Relaxed structures: Pm-3m NdHg(111) on P63/mmc Ru(10-11)

2 cells of NdHg(111) on 4 of Ru(10-11), with [10-1] along [1-210]; the film is strained by +4.5% and +0.4% in the plane and −1.8% along its normal. The learned potential PET-MAD placed the film on the substrate, for up to three pairs of terminations. DFT then relaxed up to 6 Å on each side of the interface, with the rest of the substrate held and the rest of the film rigid, and the same atoms of each slab alone.

The interface (12 Hg, 12 Nd and 48 Ru atoms), relaxed in r2SCAN+rVV10:
72
Lattice="-5.3983 0 0 0 -9.7305 0 0 0 38.4" pbc="T T F"
Ru -2.7 -5.038 7.279
Ru -0.001 -5.038 7.279
Ru -4.05 -0.173 7.279
Ru -1.351 -0.173 7.279
Ru -4.049 -7.259 7.563
Ru -1.35 -7.259 7.563
Ru -2.699 -2.393 7.563
Ru 0 -2.393 7.563
Ru -2.701 -8.813 9.235
Ru -0.002 -8.813 9.235
Ru -4.051 -3.947 9.235
Ru -1.352 -3.947 9.235
Ru -2.7 -6.187 9.539
Ru 0 -6.187 9.539
Ru -4.049 -1.321 9.539
Ru -1.35 -1.321 9.539
Ru -4.049 -7.674 11.288
Ru -1.35 -7.674 11.288
Ru -2.7 -2.808 11.288
Ru -0.001 -2.808 11.288
Ru -4.049 -5.054 11.625
Ru -1.35 -5.054 11.625
Ru -2.7 -0.189 11.625
Ru 0 -0.189 11.625
Ru -2.701 -6.538 13.315
Ru 0 -6.538 13.314
Ru -4.049 -1.688 13.325
Ru -1.35 -1.686 13.325
Ru -4.05 -8.785 13.642
Ru -1.35 -8.778 13.664
Ru -5.39 -3.916 13.68
Ru -2.709 -3.916 13.68
Ru -4.049 -5.373 15.405
Ru -1.35 -5.397 15.353
Ru -5.364 -0.535 15.362
Ru -2.735 -0.535 15.362
Ru -5.365 -7.613 15.698
Ru -2.734 -7.613 15.698
Ru -4.049 -2.779 15.8
Ru -1.35 -2.759 15.755
Ru -1.35 -9.17 17.183
Ru -4.049 -9.164 17.405
Ru -2.667 -4.312 17.401
Ru -0.034 -4.312 17.401
Ru -1.35 -6.563 17.671
Ru -4.049 -6.565 17.779
Ru -2.667 -1.632 17.801
Ru -0.033 -1.632 17.801
Nd -1.35 -8.645 19.64
Nd -4.049 -3.54 19.615
Hg -1.35 -5.16 20.013
Hg -4.049 -0.417 20.047
Nd -4.049 -6.791 20.705
Nd -1.35 -2.031 20.945
Hg -1.35 -8.285 22.583
Hg -4.049 -3.466 22.61
Nd -1.35 -5.19 23.221
Nd -4.049 -0.238 23.229
Hg -4.049 -6.781 24.457
Hg -1.35 -1.915 24.457
Nd -1.35 -8.402 25.534
Nd -4.049 -3.537 25.534
Hg -1.352 -5.175 26.732
Hg -4.051 -0.309 26.732
Nd -4.055 -6.821 27.744
Nd -1.356 -1.956 27.744
Hg -1.356 -8.462 29.001
Hg -4.055 -3.596 29.001
Nd -1.357 -5.245 30.022
Nd -4.056 -0.379 30.022
Hg -4.056 -6.937 30.896
Hg -1.357 -2.072 30.896

The strained slab of Pm-3m NdHg(111) alone (12 Hg and 12 Nd atoms), relaxed in r2SCAN+rVV10:
24
Lattice="-5.3983 0 0 0 -9.7305 0 0 0 25.6" pbc="T T F"
Nd -1.357 -8.445 7.161
Nd -4.056 -3.58 7.161
Hg -1.356 -5.252 7.861
Hg -4.055 -0.387 7.86
Nd -4.056 -6.786 9.132
Nd -1.356 -1.919 9.131
Hg -1.355 -8.414 10.201
Hg -4.054 -3.547 10.201
Nd -1.353 -5.209 11.245
Nd -4.052 -0.344 11.245
Hg -4.05 -6.891 12.301
Hg -1.35 -2.025 12.301
Nd -1.35 -8.512 13.378
Nd -4.05 -3.647 13.378
Hg -1.352 -5.285 14.575
Hg -4.051 -0.419 14.575
Nd -4.056 -6.931 15.587
Nd -1.357 -2.066 15.587
Hg -1.357 -8.572 16.845
Hg -4.056 -3.706 16.845
Nd -1.358 -5.355 17.865
Nd -4.057 -0.489 17.865
Hg -4.057 -7.047 18.739
Hg -1.358 -2.182 18.739

The interface (12 Hg, 12 Nd and 48 Ru atoms), relaxed in r2SCAN+rVV10:
72
Lattice="-5.3983 0 0 0 -9.7305 0 0 0 38.4" pbc="T T F"
Ru -2.7 -5.038 7.157
Ru -0.001 -5.038 7.157
Ru -4.05 -0.173 7.157
Ru -1.351 -0.173 7.157
Ru -4.049 -7.259 7.441
Ru -1.35 -7.259 7.441
Ru -2.699 -2.393 7.441
Ru 0 -2.393 7.441
Ru -2.701 -8.813 9.113
Ru -0.002 -8.813 9.113
Ru -4.051 -3.947 9.113
Ru -1.352 -3.947 9.113
Ru -2.7 -6.187 9.417
Ru 0 -6.187 9.417
Ru -4.049 -1.321 9.417
Ru -1.35 -1.321 9.417
Ru -4.049 -7.674 11.166
Ru -1.35 -7.674 11.166
Ru -2.7 -2.808 11.166
Ru -0.001 -2.808 11.166
Ru -4.049 -5.054 11.503
Ru -1.35 -5.054 11.503
Ru -2.7 -0.189 11.503
Ru 0 -0.189 11.503
Ru -2.702 -6.538 13.194
Ru 0 -6.537 13.195
Ru -4.047 -1.673 13.194
Ru -1.35 -1.672 13.195
Ru -4.044 -8.784 13.546
Ru -2.704 -3.919 13.546
Ru -1.351 -8.787 13.551
Ru -5.397 -3.921 13.551
Ru -4.055 -5.408 15.271
Ru -1.347 -5.408 15.255
Ru -2.692 -0.543 15.271
Ru -0.002 -0.542 15.255
Ru -5.384 -7.657 15.605
Ru -2.704 -7.619 15.593
Ru -4.044 -2.754 15.593
Ru -1.364 -2.792 15.605
Ru -1.338 -9.169 17.242
Ru -0.011 -4.304 17.242
Ru -4.036 -9.173 17.262
Ru -2.711 -4.308 17.262
Ru -4.078 -6.514 17.616
Ru -1.303 -6.548 17.556
Ru -0.046 -1.683 17.556
Ru -2.669 -1.649 17.616
Hg -2.553 -8.059 19.485
Hg -4.191 -3.194 19.485
Nd -5.182 -9.729 19.895
Nd -1.56 -4.865 19.895
Hg -4.511 -6.576 21.288
Hg -2.228 -1.713 21.287
Nd -1.979 -8.241 22.475
Nd -4.758 -3.375 22.475
Hg -2.074 -5.018 23.436
Hg -4.662 -0.152 23.437
Nd -4.717 -6.624 24.502
Nd -2.018 -1.759 24.502
Hg -2.018 -8.246 25.579
Hg -4.717 -3.381 25.579
Nd -2.021 -5.037 26.728
Nd -4.72 -0.172 26.728
Hg -4.722 -6.681 27.883
Hg -2.023 -1.816 27.883
Nd -2.028 -8.344 28.966
Nd -4.727 -3.479 28.966
Hg -2.031 -5.115 30.279
Hg -4.731 -0.249 30.279
Nd -4.731 -6.778 31.04
Nd -2.032 -1.912 31.04

The strained slab of Pm-3m NdHg(111) alone (12 Hg and 12 Nd atoms), relaxed in r2SCAN+rVV10:
24
Lattice="-5.3983 0 0 0 -9.7305 0 0 0 25.6" pbc="T T F"
Hg -2.009 -8.252 7.117
Hg -4.704 -3.387 7.116
Nd -2.005 -5.062 7.967
Nd -4.707 -0.198 7.968
Hg -4.704 -6.71 8.891
Hg -2.007 -1.844 8.895
Nd -2.004 -8.32 10.139
Nd -4.705 -3.456 10.138
Hg -2.004 -5.098 11.136
Hg -4.702 -0.232 11.135
Nd -4.702 -6.726 12.201
Nd -2.003 -1.861 12.201
Hg -2.003 -8.347 13.278
Hg -4.702 -3.482 13.278
Nd -2.006 -5.139 14.427
Nd -4.705 -0.274 14.427
Hg -4.707 -6.783 15.582
Hg -2.008 -1.917 15.582
Nd -2.013 -8.446 16.665
Nd -4.712 -3.58 16.665
Hg -2.016 -5.216 17.978
Hg -4.715 -0.351 17.978
Nd -4.716 -6.879 18.739
Nd -2.017 -2.014 18.739
